Hexagonal BaRh6Si4 from first principles

BaRh6Si4 was built from MgRh6Si4 (P-6m2; itself a constructed crystal) by replacing Mg by Ba.

Method
Structure relaxed by r2SCAN in our DFT code. Relaxed separately: the hybrid HSE06 (our DFT code) and PBEsol (our DFT code).

Computing times, on virtual CPUs of a shared AMD EPYC server
Method | k-points | One run
r2SCAN (our DFT code) | 5×5×9 | 68 s on 1 CPU
PBEsol (our DFT code) | 5×5×9 | 34 s on 1 CPU
r2SCAN+SOC (our DFT code) | 5×5×9 | 1.7 min on 1 CPU
HSE06 (our DFT code) | 5×5×9 | 70 s on 6 CPUs
One run is the wall time to compute the 11-atom cell from scratch, at fixed geometry with those k-points, plus any analysis of its bands, orbitals and charges, which differs between methods.

The resistivity is only the part that phonons cause in a perfect, ordered crystal, by the Boltzmann equation with harmonic phonons and no thermal expansion. In tests, half of 74 compounds measured 1.1 to 2 times r2SCAN's value, or 1.2 to 2.1 times PBEsol's, in part from their defects. A quarter measured more, carbides often several times as much, and a few about a third less than was computed. The mean over directions is the inverse of the mean conductivity, and is near a polycrystal's value. HSE06 tends to make a metal's bands too wide and its moments too large, so a GGA is often nearer to measurement.

Properties
Property | r2SCAN | HSE06 | PBEsol
Formation energy (eV/atom) | −0.834 | −0.990 | −0.853
Volume per atom (Å³) | 15.10 | 14.87 | 14.84
Resistivity from phonons at 300 K (mean over directions), in μΩ cm | 28.6 | n/a | 29.5
Bulk modulus (GPa) | n/a | n/a | 193

It has no band gap in r2SCAN, and the states at the Fermi level are mainly Rh d. It has none in HSE06 either. BLYP in the program VASP disagrees on the volume per atom, giving 16.26 Å³.

Stability
At 0 K, r2SCAN finds no imaginary vibration in a supercell of 176 atoms.

Structure
{"space_group": "P-6m2 (No. 187)", "abc_angstrom": [7.103, 7.103, 3.801], "angles": [90, 90, 120], "sites": [["Ba", "1e", 0.6667, 0.3333, 0], ["Si", "1a", 0, 0, 0], ["Si", "3k", 0.0817, 0.5408, 0.5], ["Rh", "3j", 0.2, 0.4, 0], ["Rh", "3k", 0.2604, 0.1302, 0.5]]}